Relaxed structures from a DFT study of SiClN(CH3)2 adsorbed on Si/Ti-terminated Ti5Si3(0001)

They can include metastable forms and reference structures, such as a clean host or a free molecule. Learned potentials proposed many of the starting structures, and made any amorphous part.

A slab (C2ClH6NSi37Ti54, net moment 1.9 μB), relaxed in rev-vdW-DF2 with the first 48 atoms held:
101
Lattice="12.894 0 0 -6.447 11.1665 0 0 0 25" pbc="T T F"
Si 6.447 0.807 6
Si 2.525 1.458 6
Si 10.369 1.458 6
Ti 0 1.858 6
Ti 4.838 2.793 6
Ti 8.056 2.793 6
Si 0 4.529 6
Si 3.922 5.18 6
Si 8.972 5.18 6
Ti 6.447 5.58 6
Ti -1.609 6.515 6
Ti 1.609 6.515 6
Si 6.447 8.251 6
Si -2.525 8.902 6
Si 2.525 8.902 6
Ti 0 9.303 6
Ti -4.838 10.237 6
Ti 4.838 10.237 6
Ti 4.298 0 7.276
Ti 8.596 0 7.276
Ti -2.149 3.722 7.276
Ti 2.149 3.722 7.276
Ti -4.298 7.444 7.276
Ti 4.298 7.444 7.276
Ti 1.609 0.929 8.552
Ti 11.285 0.929 8.552
Ti 6.447 1.864 8.552
Si 3.922 2.264 8.552
Si 8.972 2.264 8.552
Si 0 2.915 8.552
Ti 4.838 4.651 8.552
Ti 8.056 4.651 8.552
Ti 0 5.586 8.552
Si -2.525 5.987 8.552
Si 2.525 5.987 8.552
Si 6.447 6.637 8.552
Ti -1.609 8.373 8.552
Ti 1.609 8.373 8.552
Ti 6.447 9.308 8.552
Si -3.922 9.709 8.552
Si 3.922 9.709 8.552
Si 0 10.36 8.552
Ti 4.298 0 9.829
Ti 8.596 0 9.829
Ti -2.149 3.722 9.829
Ti 2.149 3.722 9.829
Ti -4.298 7.444 9.829
Ti 4.298 7.444 9.829
Ti -1.575 6.532 11.033
Ti 1.576 6.535 11.034
Ti 0.003 9.272 11.039
Si 6.445 0.76 11.118
Si 2.545 1.467 11.074
Si 10.342 1.474 11.085
Ti -0.003 1.821 11.081
Ti 4.862 2.809 11.09
Ti 8.028 2.81 11.087
Si 0.001 4.495 11.138
Si 3.877 5.205 11.121
Si 9.013 5.205 11.113
Ti 6.446 5.551 11.088
Si 6.448 8.228 11.075
Si -2.553 8.919 11.105
Si 2.554 8.919 11.149
Ti -4.866 10.253 11.078
Ti 4.869 10.258 11.074
Ti 4.261 0.021 12.534
Ti 8.618 0.012 12.539
Ti 2.149 3.666 12.53
Ti 10.751 3.699 12.539
Ti 4.346 7.467 12.53
Ti 8.56 7.464 12.532
Ti 1.633 0.935 13.47
Ti 11.255 0.938 13.47
Ti 6.451 1.857 13.482
Ti 4.843 4.649 13.479
Ti 8.06 4.651 13.468
Si 2.544 5.974 13.515
Ti -1.601 8.371 13.524
Ti 6.447 9.288 13.467
Ti 0.019 5.57 13.642
Si -2.525 6.003 13.559
Ti 1.597 8.346 13.622
Si -0.014 10.364 13.575
Si 3.967 2.286 13.716
Si 8.938 2.287 13.699
Si 0 2.855 13.674
Si 6.453 6.589 13.714
Si -3.958 9.727 13.68
Si 3.962 9.73 13.661
Si -0.332 7.506 15.418
N -0.086 5.738 15.887
Cl 1.613 8.406 16.126
H -2.191 5.581 16.209
H 2.03 5.726 16.166
H -1.285 4.056 16.392
H 1.203 4.187 16.522
C -1.258 5.141 16.581
C 1.13 5.283 16.602
H -1.185 5.321 17.667
H 1.072 5.561 17.669

A slab (C2ClH6NSi37Ti54, net moment 1.4 μB), relaxed in rev-vdW-DF2 with the first 48 atoms held:
101
Lattice="12.894 0 0 -6.447 11.1665 0 0 0 25" pbc="T T F"
Si 6.447 0.807 6
Si 2.525 1.458 6
Si 10.369 1.458 6
Ti 0 1.858 6
Ti 4.838 2.793 6
Ti 8.056 2.793 6
Si 0 4.529 6
Si 3.922 5.18 6
Si 8.972 5.18 6
Ti 6.447 5.58 6
Ti -1.609 6.515 6
Ti 1.609 6.515 6
Si 6.447 8.251 6
Si -2.525 8.902 6
Si 2.525 8.902 6
Ti 0 9.303 6
Ti -4.838 10.237 6
Ti 4.838 10.237 6
Ti 4.298 0 7.276
Ti 8.596 0 7.276
Ti -2.149 3.722 7.276
Ti 2.149 3.722 7.276
Ti -4.298 7.444 7.276
Ti 4.298 7.444 7.276
Ti 1.609 0.929 8.552
Ti 11.285 0.929 8.552
Ti 6.447 1.864 8.552
Si 3.922 2.264 8.552
Si 8.972 2.264 8.552
Si 0 2.915 8.552
Ti 4.838 4.651 8.552
Ti 8.056 4.651 8.552
Ti 0 5.586 8.552
Si -2.525 5.987 8.552
Si 2.525 5.987 8.552
Si 6.447 6.637 8.552
Ti -1.609 8.373 8.552
Ti 1.609 8.373 8.552
Ti 6.447 9.308 8.552
Si -3.922 9.709 8.552
Si 3.922 9.709 8.552
Si 0 10.36 8.552
Ti 4.298 0 9.829
Ti 8.596 0 9.829
Ti -2.149 3.722 9.829
Ti 2.149 3.722 9.829
Ti -4.298 7.444 9.829
Ti 4.298 7.444 9.829
Ti 0.001 1.827 11.032
Ti 4.876 10.254 11.039
Si 6.447 0.755 11.119
Si 2.551 1.476 11.078
Si 10.355 1.467 11.097
Ti 4.868 2.802 11.082
Ti 8.037 2.805 11.092
Si 0.002 4.485 11.143
Si 3.896 5.193 11.09
Si 9.017 5.208 11.12
Ti 6.453 5.541 11.078
Ti -1.569 6.535 11.054
Ti 1.585 6.531 11.053
Si 6.445 8.218 11.107
Si -2.56 8.922 11.122
Si 2.568 8.924 11.142
Ti 0.004 9.257 11.055
Ti -4.886 10.264 11.078
Ti 4.249 0.014 12.531
Ti 8.629 0.042 12.532
Ti 2.19 3.703 12.52
Ti 10.729 3.673 12.537
Ti 4.337 7.416 12.519
Ti 8.555 7.491 12.546
Ti 11.474 0.826 13.457
Ti 1.62 1.004 13.513
Ti 6.471 1.865 13.479
Ti 4.824 4.639 13.469
Ti 8.08 4.62 13.478
Ti -0.002 5.62 13.514
Si -2.563 5.972 13.533
Ti -1.624 8.385 13.52
Ti 1.589 8.364 13.515
Si -0.004 10.402 13.531
Si 0.01 2.968 13.585
Si 2.545 5.974 13.567
Ti 6.378 9.178 13.646
Si 3.893 9.688 13.562
Si 3.982 2.282 13.707
Si 8.967 2.264 13.732
Si 6.455 6.528 13.69
Si -3.967 9.755 13.679
Cl -0.024 7.465 15.216
Si -5.784 10.938 15.329
N 6.496 9.318 15.899
H -4.485 8.387 16.05
H 4.546 10.086 16.292
H 4.754 8.348 16.621
C 7.461 8.436 16.599
H 7.042 7.418 16.653
C 5.24 9.334 16.687
H 7.645 8.803 17.624
H 5.458 9.559 17.746
